Relaxed structures: P-6m2 ZrTe(10-10) on Cc Ga2S3(010)

9 cells of ZrTe(10-10) on 2 of Ga2S3(010), with [1-210] along [100]; the film is strained by +3.6% and −2.2% in the plane and −0.9% along its normal. The learned potential PET-MAD placed the film on the substrate, for up to three pairs of terminations. DFT then relaxed up to 6 Å on each side of the interface, with the rest of the substrate held and the rest of the film rigid, and the same atoms of each slab alone.

The interface (48 Ga, 72 S, 36 Te and 36 Zr atoms), relaxed in r2SCAN+rVV10:
192
Lattice="-5.7361 9.5144 0 -8.3181 -9.5144 0 0 0 48" pbc="T T F"
S -7.426 -4.072 7.283
S -6.135 5.443 7.283
Ga -6.379 -2.87 8.745
Ga -5.088 6.644 8.745
S -9.849 -6.145 9.232
S -11.32 -2.636 9.213
S -4.293 -2.636 9.213
S -8.558 3.369 9.232
Ga -7.875 -5.024 9.315
Ga -6.584 4.49 9.315
Ga -4.382 -4.657 10.222
Ga -3.091 4.858 10.222
S -8.19 -2.863 10.258
S -6.899 6.651 10.258
S -6.165 -5.989 10.374
S -10.065 0.266 10.374
S -3.038 0.266 10.374
S -4.874 3.525 10.374
Ga -8.579 1.755 10.842
Ga -1.552 1.755 10.842
S -8.347 -7.591 12.366
S -10.557 -4.46 12.426
S -12.541 -1.36 12.446
S -5.514 -1.36 12.446
S -7.056 1.923 12.366
S -9.266 5.054 12.426
Ga -8.599 -3.202 12.461
Ga -10.615 -0.057 12.515
Ga -3.587 -0.057 12.515
Ga -7.308 6.312 12.461
Ga -7.074 -0.002 13.48
Ga -0.046 -0.002 13.48
S -7.059 -4.531 13.551
S -10.812 1.899 13.56
S -3.785 1.899 13.56
S -5.768 4.983 13.551
Ga -5.108 -3.28 13.654
S -8.98 -1.292 13.667
S -1.953 -1.292 13.667
Ga -3.817 6.234 13.654
S -9.586 -6.066 15.634
Ga -11.514 1.505 15.604
Ga -4.487 1.505 15.604
S -8.295 3.448 15.634
S -11.436 -2.803 15.678
S -4.409 -2.803 15.678
S -13.452 0.248 15.691
S -6.425 0.248 15.691
Ga -7.672 -4.757 15.794
Ga -6.381 4.758 15.794
Ga -4.159 -4.757 16.662
Ga -2.868 4.758 16.662
S -6.072 -6.066 16.821
S -7.923 -2.803 16.777
S -9.938 0.248 16.765
S -2.911 0.248 16.765
S -4.781 3.448 16.821
S -6.632 6.711 16.777
Ga -8.001 1.505 16.852
Ga -0.974 1.505 16.852
Ga -8.646 -3.252 18.805
S -12.454 -1.309 18.836
S -5.426 -1.309 18.836
Ga -7.355 6.263 18.805
S -8.568 -7.56 18.88
S -10.584 -4.509 18.892
S -7.277 1.954 18.88
S -9.293 5.005 18.892
Ga -10.54 0 18.995
Ga -3.513 0.001 18.995
Ga -7.027 0 19.863
Ga 0 0.001 19.863
S -7.07 -4.509 19.966
S -8.94 -1.309 20.023
S -1.913 -1.309 20.023
S -10.791 1.954 19.978
S -3.764 1.954 19.978
S -5.779 5.005 19.966
Ga -5.133 -3.252 20.053
Ga -3.842 6.263 20.053
S -9.634 -6.01 22.002
Ga -11.569 1.503 21.99
Ga -4.516 1.523 21.997
S -8.327 3.474 21.964
S -11.436 -2.809 22.084
S -4.388 -2.838 22.078
S -13.479 0.225 22.073
S -6.46 0.276 22.114
Ga -7.72 -4.743 22.194
Ga -6.399 4.736 22.19
Ga -4.229 -4.812 23.089
S -6.145 -6.093 23.203
S -2.933 0.281 23.15
Ga -0.999 1.545 23.17
Ga -8.019 1.587 23.25
S -4.804 3.44 23.236
Ga -2.888 4.779 23.17
S -7.611 -2.795 23.27
S -10.012 0.329 23.297
S -6.366 6.653 23.327
Ga -7.966 6.441 24.752
Ga -9.059 -2.862 24.865
S -8.404 -7.677 25.146
S -10.64 -4.271 25.305
S -7.481 2.131 25.314
S -9.497 5.023 25.257
Ga -3.675 0.144 25.357
S -5.426 -1.182 25.54
Ga -10.539 0.245 25.546
Ga -0.303 -0.139 26.108
S -12.301 -1.201 26.219
Ga -6.996 0.177 26.231
S -3.251 2.177 26.236
S -2.144 -1.416 26.289
S -8.901 -1.194 26.452
S -10.831 1.923 26.994
Ga -12.232 0.46 27.879
Ga -4.405 1.909 28.015
S -0.387 0.58 28.36
S -6.425 1.207 28.354
Te -4.756 -4.584 30.13
Te -10.1 -3.53 30.124
Te -6.689 -1.541 30.139
Te -5.095 3.906 30.07
Te -7.1 6.96 30.094
Te -8.106 -6.536 30.215
Te -3.296 0.695 30.183
Te -11.817 -0.354 30.348
Te -8.799 1.748 30.254
Zr -0.561 0.183 31.164
Zr -6.059 1.185 31.219
Zr -4.022 -1.999 31.357
Zr -9.225 -0.933 31.443
Zr -2.469 3.372 31.405
Zr -7.869 4.361 31.37
Zr -4.42 6.497 31.38
Zr -7.416 -4.034 31.465
Zr -11.304 2.373 31.493
Te -2.273 -0.867 33.42
Te -4.263 2.267 33.429
Te -7.274 -8.307 33.498
Te -9.134 -5.105 33.541
Te -5.698 -2.992 33.529
Te -11.037 -1.955 33.516
Te -7.595 0.195 33.519
Te -9.53 3.366 33.544
Te -6.139 5.445 33.474
Zr -6.467 -5.651 34.602
Zr -8.374 -2.456 34.597
Zr -4.941 -0.361 34.578
Zr -10.301 0.706 34.592
Zr -1.594 1.768 34.575
Zr -6.878 2.822 34.591
Zr -3.484 4.912 34.574
Zr -8.78 6.009 34.58
Zr -5.385 8.085 34.574
Te -8.174 -6.696 36.735
Te -4.764 -4.582 36.735
Te -10.086 -3.525 36.735
Te -6.676 -1.411 36.735
Te -11.998 -0.354 36.735
Te -3.266 0.704 36.735
Te -8.588 1.761 36.735
Te -5.178 3.875 36.735
Te -7.09 7.046 36.735
Zr -7.423 -4.054 37.856
Zr -4.013 -1.939 37.856
Zr -9.335 -0.882 37.856
Zr -0.603 0.175 37.856
Zr -5.925 1.232 37.856
Zr -11.247 2.289 37.856
Zr -2.515 3.346 37.856
Zr -7.837 4.404 37.856
Zr -4.427 6.518 37.856
Te -9.131 -5.101 40.043
Te -5.721 -2.987 40.043
Te -11.043 -1.929 40.043
Te -2.311 -0.872 40.043
Te -7.633 0.185 40.043
Te -12.955 1.242 40.043
Te -4.223 2.299 40.043
Te -9.546 3.356 40.043
Te -6.135 5.471 40.043
Zr -6.469 -5.628 40.708
Zr -8.381 -2.457 40.708
Zr -4.971 -0.343 40.708
Zr -10.293 0.715 40.708
Zr -1.56 1.772 40.708
Zr -6.883 2.829 40.708
Zr -3.473 4.943 40.708
Zr -8.795 6 40.708
Zr -5.385 8.115 40.708

The strained slab of P-6m2 ZrTe(10-10) alone (36 Te and 36 Zr atoms), relaxed in r2SCAN+rVV10:
72
Lattice="-5.7361 9.5144 0 -8.3181 -9.5144 0 0 0 24" pbc="T T F"
Te -8.184 -6.703 6.734
Te -4.774 -4.588 6.732
Te -10.095 -3.531 6.734
Te -6.685 -1.417 6.733
Te -12.008 -0.36 6.734
Te -3.276 0.697 6.733
Te -8.597 1.755 6.733
Te -5.188 3.868 6.733
Te -7.099 7.04 6.733
Zr -7.434 -4.06 7.979
Zr -4.024 -1.945 7.979
Zr -9.346 -0.888 7.979
Zr -0.614 0.169 7.979
Zr -5.936 1.226 7.979
Zr -11.258 2.283 7.979
Zr -2.526 3.341 7.979
Zr -7.848 4.398 7.979
Zr -4.438 6.511 7.979
Te -9.139 -5.118 10.096
Te -5.729 -3.004 10.096
Te -11.051 -1.947 10.096
Te -2.319 -0.89 10.096
Te -7.641 0.168 10.096
Te -12.963 1.225 10.096
Te -4.231 2.282 10.096
Te -9.553 3.339 10.096
Te -6.143 5.453 10.096
Zr -6.478 -5.647 11.18
Zr -8.39 -2.475 11.18
Zr -4.98 -0.361 11.18
Zr -10.302 0.696 11.18
Zr -1.569 1.753 11.18
Zr -6.892 2.811 11.18
Zr -3.481 4.925 11.18
Zr -8.804 5.982 11.18
Zr -5.393 8.096 11.18
Te -8.183 -6.704 13.334
Te -4.773 -4.59 13.334
Te -10.095 -3.533 13.334
Te -6.685 -1.419 13.334
Te -12.007 -0.362 13.334
Te -3.275 0.696 13.334
Te -8.597 1.753 13.334
Te -5.187 3.867 13.334
Te -7.099 7.038 13.334
Zr -7.432 -4.062 14.454
Zr -4.022 -1.947 14.454
Zr -9.344 -0.89 14.454
Zr -0.612 0.167 14.454
Zr -5.934 1.224 14.454
Zr -11.256 2.281 14.454
Zr -2.524 3.338 14.454
Zr -7.846 4.396 14.454
Zr -4.436 6.51 14.454
Te -9.14 -5.109 16.641
Te -5.73 -2.995 16.641
Te -11.052 -1.937 16.641
Te -2.32 -0.88 16.641
Te -7.642 0.177 16.641
Te -12.964 1.234 16.641
Te -4.232 2.291 16.641
Te -9.554 3.348 16.641
Te -6.144 5.463 16.641
Zr -6.477 -5.636 17.307
Zr -8.389 -2.465 17.307
Zr -4.979 -0.351 17.307
Zr -10.301 0.707 17.307
Zr -1.569 1.764 17.307
Zr -6.891 2.821 17.307
Zr -3.481 4.935 17.307
Zr -8.803 5.992 17.307
Zr -5.393 8.107 17.307
